Relaxed structures from a DFT study of these cases:
- a 2-atom Ag cluster on W(110)
- a single Ag adatom on W(110)
- a 3-atom Ag cluster on W(110)
- a 4-atom Ag cluster on W(110)
- a 5-atom Ag cluster on W(110)
- a 6-atom Ag cluster on W(110)

They can include metastable forms and reference structures, such as a clean host or a free molecule. Learned potentials proposed many of the starting structures, and made any amorphous part.

A slab (Ag2W96), relaxed in PBEsol with the first 48 atoms held:
98
Lattice="10.9275 -7.7269 0 7.285 10.3025 0 0 0 25.1433" pbc="T T F"
W 7.285 -5.151 1.995
W 10.017 -5.151 1.995
W 3.643 -2.575 1.995
W 6.375 -2.575 1.995
W 9.106 -2.575 1.995
W 11.838 -2.575 1.995
W 0 0 1.995
W 2.732 0 1.995
W 5.464 0 1.995
W 8.195 0 1.995
W 10.927 0 1.995
W 13.659 0 1.995
W 1.821 2.575 1.995
W 4.553 2.575 1.995
W 7.285 2.575 1.995
W 10.017 2.575 1.995
W 12.749 2.575 1.995
W 15.481 2.575 1.995
W 3.643 5.151 1.995
W 6.375 5.151 1.995
W 9.106 5.151 1.995
W 11.838 5.151 1.995
W 5.464 7.727 1.995
W 8.195 7.727 1.995
W 9.106 -6.439 4.227
W 5.464 -3.863 4.227
W 8.195 -3.863 4.227
W 10.927 -3.863 4.227
W 1.821 -1.288 4.227
W 4.553 -1.288 4.227
W 7.285 -1.288 4.227
W 10.017 -1.288 4.227
W 12.749 -1.288 4.227
W 0.911 1.288 4.227
W 3.643 1.288 4.227
W 6.375 1.288 4.227
W 9.106 1.288 4.227
W 11.838 1.288 4.227
W 14.57 1.288 4.227
W 2.732 3.863 4.227
W 5.464 3.863 4.227
W 8.195 3.863 4.227
W 10.927 3.863 4.227
W 13.659 3.863 4.227
W 4.553 6.439 4.227
W 7.285 6.44 4.227
W 10.017 6.44 4.227
W 6.375 9.015 4.227
W 6.384 -2.562 6.444
W 8.202 0.009 6.445
W 10.011 2.567 6.445
W 11.829 5.138 6.444
W 7.287 -5.153 6.465
W 10.012 -5.149 6.465
W 3.64 -2.574 6.465
W 9.11 -2.575 6.464
W 11.839 -2.578 6.461
W 0 0 6.465
W 2.735 -0.004 6.465
W 5.463 0.004 6.464
W 10.931 -0.002 6.457
W 13.662 0 6.461
W 1.82 2.574 6.461
W 4.551 2.576 6.461
W 7.282 2.578 6.458
W 12.749 2.572 6.464
W 15.477 2.58 6.465
W 3.643 5.151 6.46
W 6.373 5.154 6.461
W 9.102 5.151 6.464
W 5.465 7.729 6.462
W 8.2 7.725 6.466
W 9.101 -6.436 8.623
W 5.464 -3.864 8.585
W 8.204 -3.858 8.643
W 10.928 -3.866 8.62
W 1.826 -1.291 8.623
W 4.555 -1.278 8.644
W 7.31 -1.253 8.61
W 10.022 -1.286 8.616
W 12.754 -1.292 8.616
W 0.911 1.288 8.618
W 3.64 1.287 8.62
W 6.374 1.293 8.617
W 9.106 1.288 8.601
W 11.839 1.282 8.616
W 14.572 1.289 8.62
W 10.902 3.828 8.61
W 2.731 3.862 8.616
W 5.458 3.867 8.616
W 8.19 3.862 8.617
W 13.657 3.854 8.644
W 4.554 6.44 8.616
W 7.285 6.441 8.62
W 10.009 6.434 8.644
W 6.374 9.015 8.618
Ag 6.308 -2.628 10.795
Ag 11.883 5.218 10.795

A slab (Ag3W96), relaxed in r2SCAN+rVV10 with the first 48 atoms held:
99
Lattice="10.9521 -7.7443 0 7.3014 10.3257 0 0 0 25.2" pbc="T T F"
W 7.301 -5.163 2
W 10.039 -5.163 2
W 3.651 -2.581 2
W 6.389 -2.581 2
W 9.127 -2.581 2
W 11.865 -2.581 2
W 0 0 2
W 2.738 0 2
W 5.476 0 2
W 8.214 0 2
W 10.952 0 2
W 13.69 0 2
W 1.825 2.581 2
W 4.563 2.581 2
W 7.301 2.581 2
W 10.039 2.581 2
W 12.778 2.581 2
W 15.516 2.581 2
W 3.651 5.163 2
W 6.389 5.163 2
W 9.127 5.163 2
W 11.865 5.163 2
W 5.476 7.744 2
W 8.214 7.744 2
W 9.127 -6.454 4.236
W 5.476 -3.872 4.236
W 8.214 -3.872 4.236
W 10.952 -3.872 4.236
W 1.825 -1.291 4.236
W 4.563 -1.291 4.236
W 7.301 -1.291 4.236
W 10.039 -1.291 4.236
W 12.778 -1.291 4.236
W 0.913 1.291 4.236
W 3.651 1.291 4.236
W 6.389 1.291 4.236
W 9.127 1.291 4.236
W 11.865 1.291 4.236
W 14.603 1.291 4.236
W 2.738 3.872 4.236
W 5.476 3.872 4.236
W 8.214 3.872 4.236
W 10.952 3.872 4.236
W 13.69 3.872 4.236
W 4.563 6.454 4.236
W 7.301 6.454 4.236
W 10.039 6.454 4.236
W 6.389 9.035 4.236
W 7.299 -5.161 6.486
W 10.041 -5.167 6.485
W 12.776 -5.16 6.482
W 3.654 -2.584 6.488
W 6.387 -2.579 6.484
W 9.125 -2.583 6.48
W 11.862 -2.581 6.479
W 14.598 -2.578 6.477
W 0 0 6.485
W 2.744 0.01 6.469
W 5.483 0.006 6.473
W 8.219 -0.001 6.479
W 10.954 -0.001 6.479
W 13.689 0.003 6.48
W 16.425 0 6.482
W 4.567 2.591 6.467
W 7.304 2.58 6.476
W 10.041 2.577 6.479
W 12.779 2.583 6.48
W 15.52 2.581 6.486
W 6.381 5.156 6.467
W 9.123 5.154 6.473
W 11.862 5.164 6.484
W 8.207 7.735 6.47
W 8.21 -3.871 8.646
W 10.951 -3.874 8.646
W 13.684 -3.866 8.642
W 1.813 -1.282 8.637
W 7.306 -1.294 8.647
W 10.04 -1.294 8.644
W 12.771 -1.286 8.644
W 15.508 -1.287 8.642
W 3.669 1.328 8.635
W 6.393 1.291 8.635
W 9.133 1.286 8.641
W 11.868 1.291 8.644
W 14.604 1.293 8.646
W 5.475 3.873 8.63
W 8.215 3.868 8.635
W 10.957 3.869 8.647
W 13.688 3.875 8.646
W 7.272 6.424 8.635
W 9.132 -6.457 8.651
W 11.868 -6.446 8.673
W 5.476 -3.872 8.678
W 4.595 -1.257 8.668
W 17.334 1.285 8.673
W 10.018 6.413 8.668
Ag 3.884 -2.746 10.89
Ag 2.751 -0.089 10.874
Ag 8.303 7.762 10.874

A slab (Ag3W96), relaxed in r2SCAN+rVV10 with the first 48 atoms held:
99
Lattice="10.9521 -7.7443 0 7.3014 10.3257 0 0 0 25.2" pbc="T T F"
W 7.301 -5.163 2
W 10.039 -5.163 2
W 3.651 -2.581 2
W 6.389 -2.581 2
W 9.127 -2.581 2
W 11.865 -2.581 2
W 0 0 2
W 2.738 0 2
W 5.476 0 2
W 8.214 0 2
W 10.952 0 2
W 13.69 0 2
W 1.825 2.581 2
W 4.563 2.581 2
W 7.301 2.581 2
W 10.039 2.581 2
W 12.778 2.581 2
W 15.516 2.581 2
W 3.651 5.163 2
W 6.389 5.163 2
W 9.127 5.163 2
W 11.865 5.163 2
W 5.476 7.744 2
W 8.214 7.744 2
W 9.127 -6.454 4.236
W 5.476 -3.872 4.236
W 8.214 -3.872 4.236
W 10.952 -3.872 4.236
W 1.825 -1.291 4.236
W 4.563 -1.291 4.236
W 7.301 -1.291 4.236
W 10.039 -1.291 4.236
W 12.778 -1.291 4.236
W 0.913 1.291 4.236
W 3.651 1.291 4.236
W 6.389 1.291 4.236
W 9.127 1.291 4.236
W 11.865 1.291 4.236
W 14.603 1.291 4.236
W 2.738 3.872 4.236
W 5.476 3.872 4.236
W 8.214 3.872 4.236
W 10.952 3.872 4.236
W 13.69 3.872 4.236
W 4.563 6.454 4.236
W 7.301 6.454 4.236
W 10.039 6.454 4.236
W 6.389 9.035 4.236
W 10.956 -7.735 6.472
W 10.038 -5.159 6.478
W 12.775 -5.161 6.476
W 3.655 -2.582 6.481
W 6.39 -2.584 6.479
W 9.125 -2.58 6.478
W 11.861 -2.581 6.478
W 14.596 -2.588 6.472
W 2.747 0.007 6.466
W 5.481 -0.004 6.476
W 8.217 0 6.479
W 10.954 0.001 6.48
W 13.692 -0.003 6.483
W 16.425 0.002 6.487
W 4.56 2.571 6.466
W 7.303 2.578 6.481
W 10.038 2.585 6.486
W 12.78 2.58 6.486
W 15.519 2.581 6.483
W 6.382 5.152 6.468
W 9.127 5.163 6.484
W 11.861 5.163 6.486
W 14.602 5.161 6.48
W 8.222 7.754 6.469
W 9.122 -6.451 8.646
W 11.864 -6.45 8.635
W 8.21 -3.873 8.643
W 10.946 -3.868 8.64
W 13.687 -3.873 8.635
W 1.854 -1.262 8.634
W 4.571 -1.295 8.642
W 7.308 -1.295 8.643
W 10.039 -1.287 8.643
W 12.773 -1.288 8.646
W 3.652 1.29 8.629
W 6.395 1.285 8.642
W 9.129 1.293 8.647
W 11.869 1.291 8.647
W 5.458 3.835 8.634
W 13.691 3.868 8.647
W 7.313 6.445 8.635
W 12.775 6.451 8.647
W 15.486 -1.323 8.668
W 14.602 1.291 8.677
W 17.362 1.329 8.668
W 8.212 3.864 8.671
W 10.947 3.875 8.652
W 10.046 6.459 8.671
Ag 16.18 0.176 10.891
Ag 6.368 5.256 10.872
Ag 8.12 7.732 10.872

A slab (Ag3W96), relaxed in r2SCAN+rVV10 with the first 48 atoms held:
99
Lattice="10.9521 -7.7443 0 7.3014 10.3257 0 0 0 25.2" pbc="T T F"
W 7.301 -5.163 2
W 10.039 -5.163 2
W 3.651 -2.581 2
W 6.389 -2.581 2
W 9.127 -2.581 2
W 11.865 -2.581 2
W 0 0 2
W 2.738 0 2
W 5.476 0 2
W 8.214 0 2
W 10.952 0 2
W 13.69 0 2
W 1.825 2.581 2
W 4.563 2.581 2
W 7.301 2.581 2
W 10.039 2.581 2
W 12.778 2.581 2
W 15.516 2.581 2
W 3.651 5.163 2
W 6.389 5.163 2
W 9.127 5.163 2
W 11.865 5.163 2
W 5.476 7.744 2
W 8.214 7.744 2
W 9.127 -6.454 4.236
W 5.476 -3.872 4.236
W 8.214 -3.872 4.236
W 10.952 -3.872 4.236
W 1.825 -1.291 4.236
W 4.563 -1.291 4.236
W 7.301 -1.291 4.236
W 10.039 -1.291 4.236
W 12.778 -1.291 4.236
W 0.913 1.291 4.236
W 3.651 1.291 4.236
W 6.389 1.291 4.236
W 9.127 1.291 4.236
W 11.865 1.291 4.236
W 14.603 1.291 4.236
W 2.738 3.872 4.236
W 5.476 3.872 4.236
W 8.214 3.872 4.236
W 10.952 3.872 4.236
W 13.69 3.872 4.236
W 4.563 6.454 4.236
W 7.301 6.454 4.236
W 10.039 6.454 4.236
W 6.389 9.035 4.236
W 10.04 -5.167 6.481
W 12.776 -5.16 6.484
W 6.38 -2.589 6.469
W 9.12 -2.591 6.471
W 11.863 -2.58 6.485
W 14.599 -2.581 6.484
W 0.003 0 6.479
W 2.739 0.002 6.481
W 5.478 -0.001 6.485
W 8.211 0.002 6.486
W 10.959 0.009 6.471
W 13.694 0 6.481
W 4.567 2.579 6.487
W 7.303 2.58 6.485
W 10.044 2.592 6.468
W 12.785 2.588 6.467
W 15.52 2.578 6.477
W 6.387 5.161 6.48
W 9.124 5.168 6.478
W 11.862 5.165 6.475
W 14.599 5.154 6.467
W 5.477 7.742 6.479
W 8.212 7.746 6.478
W 10.947 7.745 6.478
W 9.133 -6.457 8.643
W 8.194 -3.906 8.635
W 13.685 -3.869 8.65
W 1.825 -1.287 8.644
W 4.555 -1.288 8.645
W 0.916 1.294 8.646
W 3.656 1.29 8.648
W 11.89 1.321 8.634
W 14.609 1.286 8.642
W 5.479 3.867 8.648
W 8.209 3.878 8.645
W 10.951 3.876 8.633
W 13.69 3.872 8.631
W 4.562 6.45 8.646
W 7.297 6.453 8.644
W 10.032 6.459 8.64
W 12.774 6.453 8.633
W 6.394 9.032 8.643
W 10.954 -3.884 8.669
W 7.265 -1.325 8.656
W 10.033 -1.284 8.654
W 12.788 -1.288 8.67
W 6.395 1.286 8.682
W 9.147 1.336 8.656
Ag 9.323 -2.638 10.885
Ag 11.064 -0.156 10.885
Ag 8.17 0.032 10.873

A slab (Ag3W96), relaxed in r2SCAN+rVV10 with the first 48 atoms held:
99
Lattice="10.9521 -7.7443 0 7.3014 10.3257 0 0 0 25.2" pbc="T T F"
W 7.301 -5.163 2
W 10.039 -5.163 2
W 3.651 -2.581 2
W 6.389 -2.581 2
W 9.127 -2.581 2
W 11.865 -2.581 2
W 0 0 2
W 2.738 0 2
W 5.476 0 2
W 8.214 0 2
W 10.952 0 2
W 13.69 0 2
W 1.825 2.581 2
W 4.563 2.581 2
W 7.301 2.581 2
W 10.039 2.581 2
W 12.778 2.581 2
W 15.516 2.581 2
W 3.651 5.163 2
W 6.389 5.163 2
W 9.127 5.163 2
W 11.865 5.163 2
W 5.476 7.744 2
W 8.214 7.744 2
W 9.127 -6.454 4.236
W 5.476 -3.872 4.236
W 8.214 -3.872 4.236
W 10.952 -3.872 4.236
W 1.825 -1.291 4.236
W 4.563 -1.291 4.236
W 7.301 -1.291 4.236
W 10.039 -1.291 4.236
W 12.778 -1.291 4.236
W 0.913 1.291 4.236
W 3.651 1.291 4.236
W 6.389 1.291 4.236
W 9.127 1.291 4.236
W 11.865 1.291 4.236
W 14.603 1.291 4.236
W 2.738 3.872 4.236
W 5.476 3.872 4.236
W 8.214 3.872 4.236
W 10.952 3.872 4.236
W 13.69 3.872 4.236
W 4.563 6.454 4.236
W 7.301 6.454 4.236
W 10.039 6.454 4.236
W 6.389 9.035 4.236
W 10.949 -7.743 6.482
W 7.308 -5.155 6.469
W 10.04 -5.162 6.486
W 6.39 -2.58 6.485
W 9.132 -2.575 6.467
W 11.867 -2.583 6.477
W 2.738 -0.001 6.482
W 5.474 0 6.48
W 8.211 0.002 6.477
W 10.947 -0.007 6.467
W 13.69 -0.001 6.486
W 16.426 0.003 6.483
W 1.826 2.58 6.48
W 4.563 2.581 6.48
W 7.301 2.584 6.48
W 10.039 2.58 6.485
W 12.772 2.572 6.469
W 15.518 2.58 6.482
W 3.652 5.163 6.48
W 6.39 5.164 6.482
W 9.13 5.162 6.481
W 11.864 5.163 6.48
W 8.214 7.744 6.483
W 10.953 7.742 6.481
W 10.954 -3.87 8.644
W 8.236 -3.842 8.647
W 1.827 -1.29 8.643
W 4.563 -1.289 8.645
W 7.3 -1.288 8.644
W 10.04 -1.291 8.627
W 12.776 -1.293 8.644
W 0.914 1.291 8.644
W 3.651 1.293 8.644
W 6.383 1.294 8.642
W 9.124 1.291 8.644
W 11.844 1.26 8.646
W 17.337 1.294 8.644
W 2.745 3.867 8.641
W 5.475 3.871 8.644
W 8.213 3.872 8.645
W 13.701 3.865 8.63
W 10.048 6.448 8.644
W 4.564 6.452 8.645
W 7.301 6.452 8.643
W 9.135 -6.448 8.66
W 5.479 -3.856 8.658
W 14.6 1.281 8.66
W 10.939 3.864 8.658
Ag 12.68 2.74 10.863
Ag 14.398 5.216 10.864
Ag 13.866 3.751 13.021

A slab (Ag3W96), relaxed in RPBE with the first 48 atoms held:
99
Lattice="11.0765 -7.8323 0 7.3843 10.443 0 0 0 25.4863" pbc="T T F"
W 7.384 -5.222 2.023
W 10.153 -5.222 2.023
W 3.692 -2.61 2.023
W 6.462 -2.61 2.023
W 9.231 -2.61 2.023
W 12 -2.61 2.023
W 0 0 2.023
W 2.769 0 2.023
W 5.538 0 2.023
W 8.307 0 2.023
W 11.076 0 2.023
W 13.846 0 2.023
W 1.846 2.61 2.023
W 4.615 2.61 2.023
W 7.384 2.61 2.023
W 10.153 2.61 2.023
W 12.923 2.61 2.023
W 15.692 2.61 2.023
W 3.693 5.222 2.023
W 6.462 5.222 2.023
W 9.231 5.222 2.023
W 12 5.222 2.023
W 5.538 7.832 2.023
W 8.307 7.832 2.023
W 9.231 -6.527 4.284
W 5.538 -3.916 4.284
W 8.307 -3.916 4.284
W 11.076 -3.916 4.284
W 1.846 -1.306 4.284
W 4.615 -1.306 4.284
W 7.384 -1.306 4.284
W 10.153 -1.306 4.284
W 12.923 -1.306 4.284
W 0.923 1.306 4.284
W 3.692 1.306 4.284
W 6.462 1.306 4.284
W 9.231 1.306 4.284
W 12 1.306 4.284
W 14.769 1.306 4.284
W 2.769 3.916 4.284
W 5.538 3.916 4.284
W 8.307 3.916 4.284
W 11.076 3.916 4.284
W 13.846 3.916 4.284
W 4.615 6.527 4.284
W 7.384 6.527 4.284
W 10.153 6.527 4.284
W 6.462 9.138 4.284
W 12.92 -5.219 6.548
W 0.004 0.008 6.546
W 2.777 0.007 6.537
W 5.543 -0.003 6.549
W 4.611 2.601 6.537
W 3.686 5.215 6.546
W 6.454 5.213 6.544
W 8.313 7.842 6.544
W 10.152 -5.218 6.551
W 3.695 -2.611 6.554
W 6.462 -2.613 6.552
W 9.229 -2.61 6.551
W 11.995 -2.61 6.551
W 8.31 0 6.552
W 11.078 0.002 6.552
W 13.848 -0.004 6.556
W 16.612 0.002 6.563
W 7.385 2.608 6.554
W 10.151 2.615 6.558
W 12.925 2.609 6.559
W 15.696 2.61 6.556
W 9.229 5.223 6.559
W 11.995 5.223 6.558
W 14.767 5.22 6.552
W 9.227 -6.523 8.736
W 11.999 -6.523 8.726
W 8.304 -3.916 8.734
W 11.071 -3.912 8.732
W 13.842 -3.917 8.726
W 1.873 -1.277 8.725
W 4.622 -1.308 8.732
W 7.39 -1.309 8.734
W 10.153 -1.302 8.734
W 12.918 -1.304 8.736
W 3.693 1.305 8.718
W 6.466 1.299 8.732
W 9.231 1.307 8.738
W 12.002 1.305 8.737
W 5.521 3.881 8.726
W 11.072 3.919 8.742
W 13.847 3.914 8.737
W 7.397 6.518 8.744
W 12.921 6.525 8.738
W 15.666 -1.334 8.766
W 14.764 1.308 8.767
W 17.556 1.339 8.766
W 8.305 3.906 8.762
W 10.162 6.532 8.762
Ag 6.433 5.288 11.043
Ag 8.236 7.837 11.043
Ag 16.3 0.223 11.063

A slab (Ag3W96), relaxed in PBEsol with the first 48 atoms held:
99
Lattice="10.9275 -7.7269 0 7.285 10.3025 0 0 0 25.1433" pbc="T T F"
W 7.285 -5.151 1.995
W 10.017 -5.151 1.995
W 3.643 -2.575 1.995
W 6.375 -2.575 1.995
W 9.106 -2.575 1.995
W 11.838 -2.575 1.995
W 0 0 1.995
W 2.732 0 1.995
W 5.464 0 1.995
W 8.195 0 1.995
W 10.927 0 1.995
W 13.659 0 1.995
W 1.821 2.575 1.995
W 4.553 2.575 1.995
W 7.285 2.575 1.995
W 10.017 2.575 1.995
W 12.749 2.575 1.995
W 15.481 2.575 1.995
W 3.643 5.151 1.995
W 6.375 5.151 1.995
W 9.106 5.151 1.995
W 11.838 5.151 1.995
W 5.464 7.727 1.995
W 8.195 7.727 1.995
W 9.106 -6.439 4.227
W 5.464 -3.863 4.227
W 8.195 -3.863 4.227
W 10.927 -3.863 4.227
W 1.821 -1.288 4.227
W 4.553 -1.288 4.227
W 7.285 -1.288 4.227
W 10.017 -1.288 4.227
W 12.749 -1.288 4.227
W 0.911 1.288 4.227
W 3.643 1.288 4.227
W 6.375 1.288 4.227
W 9.106 1.288 4.227
W 11.838 1.288 4.227
W 14.57 1.288 4.227
W 2.732 3.863 4.227
W 5.464 3.863 4.227
W 8.195 3.863 4.227
W 10.927 3.863 4.227
W 13.659 3.863 4.227
W 4.553 6.439 4.227
W 7.285 6.44 4.227
W 10.017 6.44 4.227
W 6.375 9.015 4.227
W 2.741 0.007 6.445
W 4.55 2.565 6.445
W 6.366 5.14 6.448
W 8.204 7.738 6.449
W 10.015 -5.147 6.459
W 12.746 -5.149 6.456
W 3.646 -2.576 6.463
W 6.376 -2.579 6.46
W 9.104 -2.574 6.459
W 11.834 -2.575 6.459
W 0.005 0.009 6.453
W 5.47 -0.004 6.457
W 8.199 0 6.46
W 10.929 0.003 6.461
W 13.662 -0.003 6.465
W 16.388 0.002 6.469
W 7.287 2.572 6.463
W 10.015 2.58 6.467
W 12.752 2.574 6.468
W 15.485 2.575 6.465
W 3.636 5.143 6.453
W 14.568 5.149 6.461
W 9.105 5.152 6.466
W 11.833 5.152 6.467
W 9.103 -6.434 8.618
W 11.839 -6.433 8.608
W 8.192 -3.864 8.616
W 10.921 -3.859 8.613
W 13.654 -3.866 8.608
W 1.853 -1.256 8.611
W 4.563 -1.291 8.615
W 7.291 -1.292 8.616
W 10.017 -1.284 8.616
W 12.743 -1.286 8.618
W 15.45 -1.325 8.644
W 3.644 1.287 8.6
W 6.38 1.28 8.615
W 9.108 1.291 8.62
W 11.843 1.288 8.62
W 17.327 1.329 8.644
W 5.444 3.822 8.61
W 8.19 3.855 8.649
W 10.922 3.867 8.625
W 13.661 3.859 8.62
W 7.296 6.431 8.601
W 10.023 6.447 8.649
W 12.746 6.436 8.62
W 14.572 1.287 8.655
Ag 16.146 0.173 10.842
Ag 6.353 5.255 10.82
Ag 8.091 7.713 10.82

A slab (Ag3W96), relaxed in RPBE with the first 48 atoms held:
99
Lattice="11.0765 -7.8323 0 7.3843 10.443 0 0 0 25.4863" pbc="T T F"
W 7.384 -5.222 2.023
W 10.153 -5.222 2.023
W 3.692 -2.61 2.023
W 6.462 -2.61 2.023
W 9.231 -2.61 2.023
W 12 -2.61 2.023
W 0 0 2.023
W 2.769 0 2.023
W 5.538 0 2.023
W 8.307 0 2.023
W 11.076 0 2.023
W 13.846 0 2.023
W 1.846 2.61 2.023
W 4.615 2.61 2.023
W 7.384 2.61 2.023
W 10.153 2.61 2.023
W 12.923 2.61 2.023
W 15.692 2.61 2.023
W 3.693 5.222 2.023
W 6.462 5.222 2.023
W 9.231 5.222 2.023
W 12 5.222 2.023
W 5.538 7.832 2.023
W 8.307 7.832 2.023
W 9.231 -6.527 4.284
W 5.538 -3.916 4.284
W 8.307 -3.916 4.284
W 11.076 -3.916 4.284
W 1.846 -1.306 4.284
W 4.615 -1.306 4.284
W 7.384 -1.306 4.284
W 10.153 -1.306 4.284
W 12.923 -1.306 4.284
W 0.923 1.306 4.284
W 3.692 1.306 4.284
W 6.462 1.306 4.284
W 9.231 1.306 4.284
W 12 1.306 4.284
W 14.769 1.306 4.284
W 2.769 3.916 4.284
W 5.538 3.916 4.284
W 8.307 3.916 4.284
W 11.076 3.916 4.284
W 13.846 3.916 4.284
W 4.615 6.527 4.284
W 7.384 6.527 4.284
W 10.153 6.527 4.284
W 6.462 9.138 4.284
W 7.39 -5.214 6.545
W 9.236 -2.605 6.539
W 12.002 -2.612 6.549
W 8.305 0.001 6.548
W 11.072 -0.007 6.539
W 12.918 2.603 6.545
W 11.073 -7.831 6.555
W 10.153 -5.22 6.559
W 6.463 -2.61 6.558
W 2.769 -0.001 6.554
W 5.537 0 6.553
W 13.844 0 6.559
W 16.612 0.003 6.555
W 1.846 2.609 6.553
W 4.615 2.611 6.552
W 7.384 2.612 6.553
W 10.154 2.609 6.559
W 15.692 2.611 6.555
W 3.694 5.222 6.553
W 6.462 5.222 6.553
W 9.234 5.22 6.554
W 12 5.221 6.555
W 8.308 7.832 6.555
W 11.079 7.829 6.554
W 9.242 -6.523 8.747
W 8.325 -3.892 8.745
W 11.076 -3.914 8.734
W 1.848 -1.304 8.733
W 4.615 -1.304 8.736
W 7.385 -1.304 8.735
W 10.154 -1.306 8.715
W 12.921 -1.306 8.734
W 0.926 1.306 8.735
W 3.693 1.307 8.734
W 6.456 1.309 8.734
W 9.229 1.304 8.734
W 11.982 1.28 8.745
W 14.768 1.293 8.748
W 17.535 1.308 8.734
W 2.776 3.912 8.733
W 5.537 3.915 8.734
W 8.306 3.916 8.736
W 13.855 3.91 8.74
W 4.616 6.524 8.735
W 7.383 6.525 8.732
W 10.162 6.521 8.734
W 5.542 -3.9 8.752
W 11.064 3.907 8.753
Ag 12.81 2.776 11.062
Ag 14.556 5.284 11.064
Ag 13.825 3.928 13.369

A slab (Ag3W96), relaxed in PBEsol with the first 48 atoms held:
99
Lattice="10.9275 -7.7269 0 7.285 10.3025 0 0 0 25.1433" pbc="T T F"
W 7.285 -5.151 1.995
W 10.017 -5.151 1.995
W 3.643 -2.575 1.995
W 6.375 -2.575 1.995
W 9.106 -2.575 1.995
W 11.838 -2.575 1.995
W 0 0 1.995
W 2.732 0 1.995
W 5.464 0 1.995
W 8.195 0 1.995
W 10.927 0 1.995
W 13.659 0 1.995
W 1.821 2.575 1.995
W 4.553 2.575 1.995
W 7.285 2.575 1.995
W 10.017 2.575 1.995
W 12.749 2.575 1.995
W 15.481 2.575 1.995
W 3.643 5.151 1.995
W 6.375 5.151 1.995
W 9.106 5.151 1.995
W 11.838 5.151 1.995
W 5.464 7.727 1.995
W 8.195 7.727 1.995
W 9.106 -6.439 4.227
W 5.464 -3.863 4.227
W 8.195 -3.863 4.227
W 10.927 -3.863 4.227
W 1.821 -1.288 4.227
W 4.553 -1.288 4.227
W 7.285 -1.288 4.227
W 10.017 -1.288 4.227
W 12.749 -1.288 4.227
W 0.911 1.288 4.227
W 3.643 1.288 4.227
W 6.375 1.288 4.227
W 9.106 1.288 4.227
W 11.838 1.288 4.227
W 14.57 1.288 4.227
W 2.732 3.863 4.227
W 5.464 3.863 4.227
W 8.195 3.863 4.227
W 10.927 3.863 4.227
W 13.659 3.863 4.227
W 4.553 6.439 4.227
W 7.285 6.44 4.227
W 10.017 6.44 4.227
W 6.375 9.015 4.227
W 7.292 -5.142 6.449
W 9.112 -2.569 6.446
W 10.923 -0.007 6.446
W 12.742 2.566 6.449
W 10.923 -7.725 6.464
W 10.017 -5.15 6.468
W 6.376 -2.574 6.466
W 11.841 -2.578 6.457
W 2.731 -0.002 6.461
W 5.462 0 6.461
W 8.193 0.002 6.457
W 13.658 0 6.468
W 16.388 0.003 6.464
W 1.821 2.574 6.461
W 4.553 2.575 6.46
W 7.285 2.578 6.461
W 10.016 2.573 6.467
W 15.482 2.574 6.463
W 3.644 5.152 6.461
W 6.376 5.152 6.461
W 9.11 5.15 6.462
W 11.837 5.152 6.462
W 8.196 7.727 6.463
W 10.93 7.724 6.463
W 9.115 -6.433 8.636
W 10.93 -3.862 8.617
W 5.47 -3.849 8.636
W 8.217 -3.835 8.625
W 1.823 -1.287 8.615
W 4.553 -1.287 8.618
W 7.284 -1.285 8.617
W 10.018 -1.288 8.595
W 12.748 -1.29 8.618
W 0.912 1.288 8.617
W 3.643 1.289 8.616
W 6.369 1.292 8.616
W 9.103 1.288 8.617
W 11.818 1.258 8.625
W 14.566 1.278 8.637
W 17.297 1.291 8.618
W 2.739 3.858 8.614
W 5.463 3.863 8.616
W 8.195 3.863 8.618
W 10.916 3.853 8.636
W 13.671 3.856 8.596
W 4.554 6.438 8.617
W 7.284 6.438 8.615
W 10.025 6.433 8.617
Ag 12.663 2.737 10.818
Ag 14.372 5.189 10.819
Ag 13.85 3.731 12.969

A slab (Ag4W96), relaxed in r2SCAN+rVV10 with the first 48 atoms held:
100
Lattice="10.9521 -7.7443 0 7.3014 10.3257 0 0 0 25.2" pbc="T T F"
W 7.301 -5.163 2
W 10.039 -5.163 2
W 3.651 -2.581 2
W 6.389 -2.581 2
W 9.127 -2.581 2
W 11.865 -2.581 2
W 0 0 2
W 2.738 0 2
W 5.476 0 2
W 8.214 0 2
W 10.952 0 2
W 13.69 0 2
W 1.825 2.581 2
W 4.563 2.581 2
W 7.301 2.581 2
W 10.039 2.581 2
W 12.778 2.581 2
W 15.516 2.581 2
W 3.651 5.163 2
W 6.389 5.163 2
W 9.127 5.163 2
W 11.865 5.163 2
W 5.476 7.744 2
W 8.214 7.744 2
W 9.127 -6.454 4.236
W 5.476 -3.872 4.236
W 8.214 -3.872 4.236
W 10.952 -3.872 4.236
W 1.825 -1.291 4.236
W 4.563 -1.291 4.236
W 7.301 -1.291 4.236
W 10.039 -1.291 4.236
W 12.778 -1.291 4.236
W 0.913 1.291 4.236
W 3.651 1.291 4.236
W 6.389 1.291 4.236
W 9.127 1.291 4.236
W 11.865 1.291 4.236
W 14.603 1.291 4.236
W 2.738 3.872 4.236
W 5.476 3.872 4.236
W 8.214 3.872 4.236
W 10.952 3.872 4.236
W 13.69 3.872 4.236
W 4.563 6.454 4.236
W 7.301 6.454 4.236
W 10.039 6.454 4.236
W 6.389 9.035 4.236
W 7.307 -5.163 6.481
W 10.041 -5.165 6.479
W 12.776 -5.16 6.479
W 3.653 -2.573 6.472
W 6.397 -2.576 6.465
W 9.132 -2.584 6.477
W 11.867 -2.581 6.48
W 2.733 0.003 6.477
W 5.467 -0.005 6.464
W 8.211 -0.008 6.473
W 10.949 0 6.485
W 13.689 0.003 6.486
W 4.558 2.582 6.481
W 7.293 2.573 6.47
W 10.035 2.57 6.469
W 12.779 2.581 6.482
W 15.512 2.582 6.484
W 18.251 2.581 6.48
W 3.655 5.163 6.484
W 6.387 5.163 6.482
W 9.131 5.175 6.468
W 11.873 5.171 6.471
W 5.477 7.742 6.487
W 8.216 7.745 6.486
W 9.129 -6.456 8.647
W 11.859 -6.45 8.645
W 8.225 -3.875 8.641
W 10.958 -3.875 8.644
W 13.69 -3.87 8.647
W 5.503 -3.842 8.636
W 1.819 -1.287 8.645
W 4.563 -1.288 8.63
W 7.302 -1.292 8.629
W 10.045 -1.293 8.645
W 12.777 -1.286 8.647
W 3.64 1.294 8.641
W 6.359 1.261 8.634
W 14.598 1.294 8.649
W 8.197 3.872 8.627
W 10.966 3.875 8.63
W 6.389 9.031 8.649
W 9.104 1.252 8.669
W 11.86 1.284 8.677
W 5.467 3.868 8.67
W 13.699 3.876 8.67
W 4.569 6.45 8.65
W 7.305 6.46 8.676
W 10.064 6.493 8.666
Ag 10.246 2.545 10.904
Ag 7.354 2.626 10.875
Ag 11.862 5.076 10.881
Ag 8.962 5.171 10.899
